Relaxed surfaces of CoVCuO4 (Cmcm)

Miller indices refer to the conventional cell with roughly a = 5.7 Å, b = 8.6 Å, c = 6.1 Å. A slab's termination, or an adsorbate's site, needn't be the most stable one. Unless it was free, the lattice is the bulk crystal's, which may come from another functional.

A (010) slab (8 Co, 8 Cu, 32 O and 8 V atoms, net moment 24 μB), relaxed in r2SCAN+U:
56
Lattice="5.7177 6.2307 0 -5.7177 6.2307 0 0 0 23.3732" pbc="T T F"
O -0.013 0.198 7.301
O -0.001 2.89 7.259
Cu 0.005 4.66 7.315
O -0.007 6.43 7.304
O -0.019 9.121 7.26
Cu -0.013 10.89 7.308
V -0.011 1.558 8.256
V -0.017 7.789 8.26
O -4.246 7.792 9.314
O -1.509 7.794 9.308
O 1.47 7.803 9.316
O 4.208 7.804 9.304
Co 2.837 3.122 9.679
O -4.263 4.675 9.67
O -1.497 4.68 9.661
O 1.467 4.682 9.682
O 4.214 4.675 9.668
Co -2.881 6.244 9.673
Co 2.863 6.27 9.684
Co 2.837 9.355 9.676
V -0.02 4.681 10.636
V -0.026 10.905 10.636
Cu -0.057 1.565 10.896
Cu -0.027 7.793 10.882
O -0.025 3.32 11.655
O -0.029 6.041 11.656
O -2.884 6.42 11.731
O 2.818 6.411 11.737
O -2.884 9.139 11.729
O 2.837 9.137 11.731
O -0.024 9.544 11.656
O -0.033 12.269 11.651
Cu -2.891 4.665 12.486
Cu 2.843 4.658 12.497
V -2.883 7.782 12.749
V 2.831 7.779 12.752
O -1.405 1.553 13.719
O 1.354 1.556 13.717
Co -0.021 3.117 13.708
Co -0.026 6.221 13.709
Co 5.696 6.222 13.708
O -1.407 7.786 13.722
O 1.354 7.789 13.72
Co -0.029 9.348 13.711
O -1.399 4.665 14.072
O 1.34 4.666 14.078
O -1.398 10.892 14.072
O 1.342 10.897 14.069
V -2.886 4.679 15.125
V 2.832 4.677 15.127
O -2.887 3.358 16.141
O 2.834 3.358 16.143
O -2.89 6.048 16.065
O 2.835 6.05 16.062
Cu -2.884 7.82 16.072
Cu 2.842 7.821 16.07

A (010) slab with CO added as an adsorbate (1 C, 8 Co, 8 Cu, 33 O and 8 V atoms, net moment 24 μB), relaxed in r2SCAN+U with the first 20 atoms held:
58
Lattice="5.7177 6.2307 0 -5.7177 6.2307 0 0 0 23.3732" pbc="T T F"
O -0.069 0.231 5.996
O -0.062 2.922 6.03
O -0.061 6.461 6.009
O -0.063 9.154 6.039
Cu -0.065 4.692 6.061
Cu -0.071 10.923 6.054
V -0.058 1.566 6.989
V -0.057 7.798 7.001
O -4.271 7.788 8.026
O 1.445 7.792 8.04
O 4.177 7.793 8.049
O -1.538 7.79 8.059
Co 2.765 3.089 8.435
O 1.428 4.683 8.428
O 4.175 4.665 8.444
Co -2.945 6.256 8.432
Co 2.824 6.258 8.435
Co 2.767 9.327 8.435
O 1.421 10.907 8.42
O -1.544 4.676 8.451
V -0.053 4.662 9.384
V -0.054 10.899 9.407
Cu -0.118 1.473 9.648
Cu -0.096 7.754 9.609
O -0.035 3.266 10.365
O -0.047 6.016 10.421
O -0.033 9.509 10.395
O -2.876 6.413 10.472
O 2.802 6.411 10.477
O 2.827 9.15 10.479
O -2.863 9.151 10.475
O -0.039 12.22 10.487
Cu 2.98 4.67 11.242
Cu -2.84 4.672 11.257
V -2.849 7.781 11.487
V 2.845 7.781 11.49
O -1.382 1.555 12.42
Co 0.035 3.12 12.407
Co 0.027 6.195 12.45
O -1.362 7.771 12.446
Co 0.035 9.346 12.439
O 1.404 1.566 12.453
O 1.384 7.775 12.484
Co 0.001 12.444 12.649
O -1.374 4.637 12.79
O 1.327 4.651 12.85
O -1.407 10.853 12.841
O 1.372 10.856 12.879
V -2.818 4.621 13.874
V 2.819 4.625 13.879
C 0.055 0.184 14.805
O -2.792 5.976 14.846
Cu -2.829 7.747 14.766
Cu 2.867 7.746 14.79
O -2.792 3.284 14.867
O 2.817 3.285 14.866
O 2.839 5.975 14.857
O 0.038 0.094 15.927

A (010) slab with CO added as an adsorbate (1 C, 8 Co, 8 Cu, 33 O and 8 V atoms, net moment 22 μB), relaxed in r2SCAN+U with the first 20 atoms held:
58
Lattice="5.7177 6.2307 0 -5.7177 6.2307 0 0 0 23.3732" pbc="T T F"
O -0.069 0.231 5.996
O -0.062 2.922 6.03
O -0.061 6.461 6.009
O -0.063 9.154 6.039
Cu -0.065 4.692 6.061
Cu -0.071 10.923 6.054
V -0.058 1.566 6.989
V -0.057 7.798 7.001
O -4.271 7.788 8.026
O 1.445 7.792 8.04
O 4.177 7.793 8.049
O -1.538 7.79 8.059
Co 2.765 3.089 8.435
O 1.428 4.683 8.428
O 4.175 4.665 8.444
Co -2.945 6.256 8.432
Co 2.824 6.258 8.435
Co 2.767 9.327 8.435
O 1.421 10.907 8.42
O -1.544 4.676 8.451
V -0.053 4.658 9.384
V -0.054 10.903 9.41
Cu -0.114 1.46 9.639
Cu -0.099 7.75 9.61
O -0.035 3.259 10.362
O -0.048 6.012 10.42
O -0.025 9.506 10.393
O -2.88 6.411 10.467
O 2.788 6.402 10.481
O -2.863 9.149 10.466
O 2.844 9.133 10.487
O -0.038 12.217 10.496
Cu -2.864 4.663 11.239
Cu 2.95 4.661 11.242
V -2.846 7.78 11.481
V 2.855 7.764 11.496
O -1.348 1.493 12.413
O 1.416 1.57 12.444
Co 0.028 3.106 12.4
Co 0.015 6.196 12.448
O -1.358 7.77 12.443
Co 0.02 9.363 12.428
O 1.388 7.787 12.483
Co 5.702 6.219 12.682
O -1.407 4.622 12.778
O 1.296 4.648 12.849
O -1.45 10.841 12.841
O 1.311 10.947 12.835
V -2.864 4.652 13.844
V 2.788 4.628 13.884
C -0.034 0.164 14.677
O -2.898 3.303 14.817
O -2.796 5.992 14.829
O 2.794 5.99 14.845
Cu -2.829 7.764 14.777
Cu 2.797 7.762 14.758
O 2.79 3.299 14.887
O 0.03 0.061 15.797

A (010) slab with CO added as an adsorbate (1 C, 8 Co, 8 Cu, 33 O and 8 V atoms, net moment 24 μB), relaxed in r2SCAN+U with the first 20 atoms held:
58
Lattice="5.7177 6.2307 0 -5.7177 6.2307 0 0 0 23.3732" pbc="T T F"
O -0.069 0.231 5.996
O -0.062 2.922 6.03
O -0.061 6.461 6.009
O -0.063 9.154 6.039
Cu -0.065 4.692 6.061
Cu -0.071 10.923 6.054
V -0.058 1.566 6.989
V -0.057 7.798 7.001
O -4.271 7.788 8.026
O 1.445 7.792 8.04
O 4.177 7.793 8.049
O -1.538 7.79 8.059
Co 2.765 3.089 8.435
O 1.428 4.683 8.428
O 4.175 4.665 8.444
Co -2.945 6.256 8.432
Co 2.824 6.258 8.435
Co 2.767 9.327 8.435
O 1.421 10.907 8.42
O -1.544 4.676 8.451
V -0.052 4.677 9.391
V -0.055 10.904 9.39
Cu -0.106 1.562 9.623
Cu -0.1 7.785 9.615
O -0.034 3.306 10.41
O -0.043 6.041 10.407
O -0.03 9.536 10.399
O -0.051 12.275 10.406
O -2.88 6.424 10.477
O 2.826 6.43 10.495
O 2.858 9.145 10.494
O -2.872 9.154 10.478
Cu -2.785 4.673 11.247
Cu 2.914 4.673 11.255
V -2.851 7.789 11.498
V 2.849 7.788 11.524
O -1.365 7.789 12.437
O 1.365 7.795 12.437
O -1.381 1.554 12.531
O 1.388 1.559 12.469
Co 0.06 3.148 12.457
Co -5.657 6.2 12.456
Co 0.04 6.209 12.456
Co 0.04 9.373 12.454
O -1.359 4.684 12.797
O 1.366 4.681 12.844
O -1.36 10.894 12.795
O 1.367 10.9 12.838
V -2.829 4.644 13.865
V 2.891 4.704 13.867
O -2.779 3.213 14.69
O 2.943 6.134 14.693
Cu 4.007 7.79 14.689
Cu -2.801 7.789 14.804
O 2.895 3.36 14.868
O -2.826 5.987 14.867
C -0.336 1.564 15.832
O 0.404 1.567 16.693

A (010) slab with H2O added as an adsorbate (8 Co, 8 Cu, 2 H, 33 O and 8 V atoms, net moment 22 μB), relaxed in r2SCAN+U with the first 20 atoms held:
59
Lattice="5.7177 6.2307 0 -5.7177 6.2307 0 0 0 23.3732" pbc="T T F"
O -0.069 0.231 5.996
O -0.062 2.922 6.03
O -0.061 6.461 6.009
O -0.063 9.154 6.039
Cu -0.065 4.692 6.061
Cu -0.071 10.923 6.054
V -0.058 1.566 6.989
V -0.057 7.798 7.001
O -4.271 7.788 8.026
O 1.445 7.792 8.04
O 4.177 7.793 8.049
O -1.538 7.79 8.059
Co 2.765 3.089 8.435
O 1.428 4.683 8.428
O 4.175 4.665 8.444
Co -2.945 6.256 8.432
Co 2.824 6.258 8.435
Co 2.767 9.327 8.435
O 1.421 10.907 8.42
O -1.544 4.676 8.451
V -0.051 4.677 9.412
V -0.056 10.926 9.387
Cu -0.095 7.838 9.605
Cu -0.111 1.662 9.65
O -0.046 6.077 10.368
O -2.853 6.432 10.449
O -0.033 9.575 10.429
O -0.052 12.318 10.371
O -0.024 3.366 10.544
O 2.787 6.438 10.472
O -2.871 9.175 10.456
O 2.82 9.178 10.461
Cu -2.733 4.685 11.205
Cu 2.847 4.684 11.249
V -2.837 7.8 11.47
V 2.845 7.813 11.479
O -1.361 1.583 12.36
Co -5.694 6.242 12.435
Co 0.013 6.267 12.424
O -4.281 7.742 12.418
O -1.357 7.837 12.448
Co -0.019 3.154 12.488
O 1.386 7.834 12.486
Co 0.015 9.408 12.469
O 1.311 4.712 12.762
O 4.29 4.711 12.85
O -1.463 4.819 12.797
O 1.298 10.937 12.933
V 2.778 4.737 13.836
V -2.879 4.763 13.885
O -0.032 2.822 14.404
Cu 2.788 7.876 14.732
H -0.842 3.167 14.831
H 0.764 3.179 14.844
O 2.695 6.105 14.774
Cu -2.869 7.875 14.77
O -2.685 3.409 14.881
O 2.635 3.413 14.875
O -2.821 6.106 14.862

A (010) slab with H2O added as an adsorbate (8 Co, 8 Cu, 2 H, 33 O and 8 V atoms, net moment 24 μB), relaxed in r2SCAN+U with the first 20 atoms held:
59
Lattice="5.7177 6.2307 0 -5.7177 6.2307 0 0 0 23.3732" pbc="T T F"
O -0.069 0.231 5.996
O -0.062 2.922 6.03
O -0.061 6.461 6.009
O -0.063 9.154 6.039
Cu -0.065 4.692 6.061
Cu -0.071 10.923 6.054
V -0.058 1.566 6.989
V -0.057 7.798 7.001
O -4.271 7.788 8.026
O 1.445 7.792 8.04
O 4.177 7.793 8.049
O -1.538 7.79 8.059
Co 2.765 3.089 8.435
O 1.428 4.683 8.428
O 4.175 4.665 8.444
Co -2.945 6.256 8.432
Co 2.824 6.258 8.435
Co 2.767 9.327 8.435
O 1.421 10.907 8.42
O -1.544 4.676 8.451
V -0.051 4.683 9.401
V -0.056 10.913 9.389
Cu -0.092 7.824 9.608
Cu -0.111 1.612 9.654
O -0.051 6.07 10.395
O -0.031 9.56 10.427
O -0.053 12.292 10.393
O -0.022 3.347 10.46
O -2.876 6.426 10.471
O 2.784 6.417 10.477
O -2.865 9.165 10.47
O 2.835 9.157 10.474
Cu -2.71 4.673 11.21
Cu 2.86 4.669 11.273
V -2.85 7.796 11.485
V 2.835 7.786 11.489
O 1.407 1.543 12.447
Co 0.024 6.246 12.431
O 4.315 7.756 12.418
Co -5.692 6.22 12.453
O -1.368 7.813 12.454
O 1.376 7.82 12.491
Co 0.024 9.392 12.466
Co -0.009 3.121 12.582
O -1.416 4.727 12.805
O 1.359 4.731 12.826
O -1.399 10.917 12.863
O 1.324 10.924 12.927
V -2.86 4.724 13.887
V 2.829 4.724 13.883
O -0.009 2.751 14.658
O -2.776 6.08 14.84
O 2.778 6.081 14.838
Cu -2.812 7.851 14.766
Cu 2.812 7.852 14.774
O -2.727 3.391 14.91
O 2.712 3.388 14.907
H -0.8 3.108 15.098
H 0.791 3.097 15.09

A (010) slab (8 Co, 8 Cu, 32 O and 8 V atoms, net moment 24 μB), relaxed in r2SCAN+U with the first 20 atoms held:
56
Lattice="5.7177 6.2307 0 -5.7177 6.2307 0 0 0 23.3732" pbc="T T F"
O -0.069 0.231 5.996
O -0.062 2.922 6.03
O -0.061 6.461 6.009
O -0.063 9.154 6.039
Cu -0.065 4.692 6.061
Cu -0.071 10.923 6.054
V -0.058 1.566 6.989
V -0.057 7.798 7.001
O -4.271 7.788 8.026
O 1.445 7.792 8.04
O 4.177 7.793 8.049
O -1.538 7.79 8.059
Co 2.765 3.089 8.435
O 1.428 4.683 8.428
O 4.175 4.665 8.444
Co -2.945 6.256 8.432
Co 2.824 6.258 8.435
Co 2.767 9.327 8.435
O 1.421 10.907 8.42
O -1.544 4.676 8.451
V -0.052 4.681 9.391
V -0.055 10.9 9.39
Cu -0.112 1.562 9.621
Cu -0.097 7.787 9.616
O -0.03 3.311 10.406
O -0.043 6.042 10.417
O -0.031 9.536 10.41
O -0.047 12.271 10.402
O -2.879 6.424 10.481
O 2.808 6.422 10.484
O -2.871 9.157 10.482
O 2.842 9.156 10.483
Cu -2.763 4.675 11.256
Cu 2.932 4.675 11.266
V -2.848 7.79 11.5
V 2.862 7.789 11.502
O -1.357 1.555 12.428
O -1.356 7.79 12.438
O 1.395 1.561 12.472
Co 0.044 3.141 12.455
Co -5.674 6.21 12.453
Co 0.043 6.211 12.462
O 1.395 7.797 12.484
Co 0.043 9.374 12.46
O -1.375 4.673 12.826
O -1.376 10.906 12.824
O 1.354 4.676 12.874
O 1.355 10.91 12.868
V -2.849 4.678 13.893
V 2.872 4.678 13.896
Cu -2.825 7.796 14.833
Cu 2.889 7.797 14.832
O -2.838 3.336 14.874
O 2.888 3.335 14.877
O -2.832 6.027 14.866
O 2.888 6.027 14.867
